Relaxed surfaces of Ir2GeO6 (Cmmm)

Miller indices refer to the conventional cell with roughly a = 6.3 Å, b = 57.0 Å, c = 3.1 Å. A slab's termination, or an adsorbate's site, needn't be the most stable one. Unless it was free, the lattice is the bulk crystal's, which may come from another functional.

A (010) slab (6 Ge, 12 Ir and 36 O atoms), relaxed in r2SCAN:
54
Lattice="3.087 0 0 0 6.3077 0 0 0 42.1334" pbc="T T F"
O 1.543 0 7.101
Ge 0 0 8.111
O 0 1.983 8.22
O 0 4.324 8.22
Ge 1.543 3.154 8.495
O 1.543 0 9.494
O 1.543 3.154 10.28
Ir 1.543 0 11.433
O 0 1.282 11.444
O 0 5.026 11.444
Ge 0 3.154 11.514
O 1.543 3.154 12.65
O 1.543 0 13.394
Ir 0 0 14.639
O 0 1.935 14.647
O 0 4.373 14.647
Ir 1.543 3.154 14.664
O 1.543 0 15.888
O 1.543 3.154 16.625
Ir 1.543 0 17.856
O 0 1.22 17.858
Ir 0 3.154 17.863
O 0 5.088 17.858
O 1.543 3.154 19.105
O 1.543 0 19.821
Ir 0 0 21.067
O 0 1.933 21.067
Ir 1.543 3.154 21.067
O 0 4.374 21.067
O 1.543 0 22.312
O 1.543 3.154 23.028
Ir 1.543 0 24.277
O 0 1.22 24.275
Ir 0 3.154 24.27
O 0 5.088 24.275
O 1.543 3.154 25.508
O 1.543 0 26.245
Ir 0 0 27.494
O 0 1.935 27.486
Ir 1.543 3.154 27.469
O 0 4.373 27.486
O 1.543 0 28.739
O 1.543 3.154 29.484
Ge 0 3.154 30.62
Ir 1.543 0 30.7
O 0 1.282 30.689
O 0 5.026 30.689
O 1.543 3.154 31.854
O 1.543 0 32.638
Ge 1.543 3.154 33.639
O 0 1.983 33.914
O 0 4.324 33.914
Ge 0 0 34.022
O 1.543 0 35.031

A (010) slab with O added as an adsorbate (12 Ge, 24 Ir and 73 O atoms, net moment 0.8 μB), relaxed in r2SCAN with the first 94 atoms held:
109
Lattice="6.174 0 0 0 6.3077 0 0 0 42.1334" pbc="T T F"
O 1.543 0 5.851
O 4.63 0 5.851
Ge 0 0 6.861
Ge 3.087 0 6.861
O 0 1.983 6.97
O 3.087 1.983 6.97
O 0 4.324 6.97
O 3.087 4.324 6.97
Ge 1.543 3.154 7.245
Ge 4.63 3.154 7.245
O 1.543 0 8.244
O 4.63 0 8.244
O 1.543 3.154 9.03
O 4.63 3.154 9.03
Ir 1.543 0 10.183
Ir 4.63 0 10.183
O 0 1.282 10.194
O 3.087 1.282 10.194
O 0 5.026 10.194
O 3.087 5.026 10.194
Ge 0 3.154 10.264
Ge 3.087 3.154 10.264
O 1.543 3.154 11.4
O 4.63 3.154 11.4
O 1.543 0 12.144
O 4.63 0 12.144
Ir 0 0 13.389
Ir 3.087 0 13.389
O 0 1.935 13.397
O 3.087 1.935 13.397
Ir 1.543 3.154 13.414
Ir 4.63 3.154 13.414
O 0 4.373 13.397
O 3.087 4.373 13.397
O 1.543 0 14.638
O 4.63 0 14.638
O 1.543 3.154 15.375
O 4.63 3.154 15.375
Ir 1.543 0 16.606
Ir 4.63 0 16.606
O 0 1.22 16.608
O 3.087 1.22 16.608
Ir 0 3.154 16.613
Ir 3.087 3.154 16.613
O 0 5.088 16.608
O 3.087 5.088 16.608
O 1.543 3.154 17.855
O 4.63 3.154 17.855
O 1.543 0 18.571
O 4.63 0 18.571
Ir 0 0 19.817
Ir 3.087 0 19.817
O 0 1.933 19.817
O 3.087 1.933 19.817
Ir 1.543 3.154 19.817
Ir 4.63 3.154 19.817
O 0 4.374 19.817
O 3.087 4.374 19.817
O 1.543 0 21.062
O 4.63 0 21.062
O 1.543 3.154 21.778
O 4.63 3.154 21.778
Ir 1.543 0 23.027
Ir 4.63 0 23.027
O 0 1.22 23.025
O 3.087 1.22 23.025
Ir 0 3.154 23.02
Ir 3.087 3.154 23.02
O 0 5.088 23.025
O 3.087 5.088 23.025
O 1.543 3.154 24.258
O 4.63 3.154 24.258
O 1.543 0 24.995
O 4.63 0 24.995
Ir 0 0 26.244
Ir 3.087 0 26.244
O 0 1.935 26.236
O 3.087 1.935 26.236
Ir 1.543 3.154 26.219
Ir 4.63 3.154 26.219
O 0 4.373 26.236
O 3.087 4.373 26.236
O 1.543 0 27.489
O 4.63 0 27.489
O 1.543 3.154 28.234
O 4.63 3.154 28.234
Ir 1.543 0 29.45
Ir 4.63 0 29.45
O 0 1.282 29.439
O 3.087 1.282 29.439
Ge 0 3.154 29.37
Ge 3.087 3.154 29.37
O 0 5.026 29.439
O 3.087 5.026 29.439
O 4.63 3.154 30.525
O 1.543 3.154 30.62
O 1.543 0 31.322
O 4.63 0 31.33
Ge 4.63 3.154 32.327
O 3.164 1.948 32.522
O 6.097 1.948 32.522
Ge 1.543 3.154 32.531
O 3.164 4.359 32.522
O 6.097 4.359 32.522
Ge 3.112 0 32.791
Ge 6.149 0 32.791
O 1.543 0 33.713
O 4.63 0 33.779
O 1.543 3.154 34.315

A (010) slab with Cl added as an adsorbate (1 Cl, 12 Ge, 24 Ir and 72 O atoms, net moment 0.3 μB), relaxed in r2SCAN with the first 94 atoms held:
109
Lattice="6.174 0 0 0 6.3077 0 0 0 42.1334" pbc="T T F"
O 1.543 0 5.851
O 4.63 0 5.851
Ge 0 0 6.861
Ge 3.087 0 6.861
O 0 1.983 6.97
O 3.087 1.983 6.97
O 0 4.324 6.97
O 3.087 4.324 6.97
Ge 1.543 3.154 7.245
Ge 4.63 3.154 7.245
O 1.543 0 8.244
O 4.63 0 8.244
O 1.543 3.154 9.03
O 4.63 3.154 9.03
Ir 1.543 0 10.183
Ir 4.63 0 10.183
O 0 1.282 10.194
O 3.087 1.282 10.194
O 0 5.026 10.194
O 3.087 5.026 10.194
Ge 0 3.154 10.264
Ge 3.087 3.154 10.264
O 1.543 3.154 11.4
O 4.63 3.154 11.4
O 1.543 0 12.144
O 4.63 0 12.144
Ir 0 0 13.389
Ir 3.087 0 13.389
O 0 1.935 13.397
O 3.087 1.935 13.397
Ir 1.543 3.154 13.414
Ir 4.63 3.154 13.414
O 0 4.373 13.397
O 3.087 4.373 13.397
O 1.543 0 14.638
O 4.63 0 14.638
O 1.543 3.154 15.375
O 4.63 3.154 15.375
Ir 1.543 0 16.606
Ir 4.63 0 16.606
O 0 1.22 16.608
O 3.087 1.22 16.608
Ir 0 3.154 16.613
Ir 3.087 3.154 16.613
O 0 5.088 16.608
O 3.087 5.088 16.608
O 1.543 3.154 17.855
O 4.63 3.154 17.855
O 1.543 0 18.571
O 4.63 0 18.571
Ir 0 0 19.817
Ir 3.087 0 19.817
O 0 1.933 19.817
O 3.087 1.933 19.817
Ir 1.543 3.154 19.817
Ir 4.63 3.154 19.817
O 0 4.374 19.817
O 3.087 4.374 19.817
O 1.543 0 21.062
O 4.63 0 21.062
O 1.543 3.154 21.778
O 4.63 3.154 21.778
Ir 1.543 0 23.027
Ir 4.63 0 23.027
O 0 1.22 23.025
O 3.087 1.22 23.025
Ir 0 3.154 23.02
Ir 3.087 3.154 23.02
O 0 5.088 23.025
O 3.087 5.088 23.025
O 1.543 3.154 24.258
O 4.63 3.154 24.258
O 1.543 0 24.995
O 4.63 0 24.995
Ir 0 0 26.244
Ir 3.087 0 26.244
O 0 1.935 26.236
O 3.087 1.935 26.236
Ir 1.543 3.154 26.219
Ir 4.63 3.154 26.219
O 0 4.373 26.236
O 3.087 4.373 26.236
O 1.543 0 27.489
O 4.63 0 27.489
O 1.543 3.154 28.234
O 4.63 3.154 28.234
Ir 1.543 0 29.45
Ir 4.63 0 29.45
O 0 1.282 29.439
O 3.087 1.282 29.439
Ge 0 3.154 29.37
Ge 3.087 3.154 29.37
O 0 5.026 29.439
O 3.087 5.026 29.439
O 1.543 3.154 30.522
O 4.63 3.154 30.624
O 1.543 0 31.329
O 4.63 0 31.32
Ge 1.543 3.155 32.321
O 0.07 1.947 32.505
O 3.017 1.947 32.505
O 0.07 4.362 32.506
O 3.017 4.362 32.506
Ge 4.63 3.153 32.572
Ge 0.026 0 32.778
Ge 3.061 0 32.778
O 4.63 0.001 33.704
O 1.543 0.001 33.769
Cl 4.63 3.155 34.74
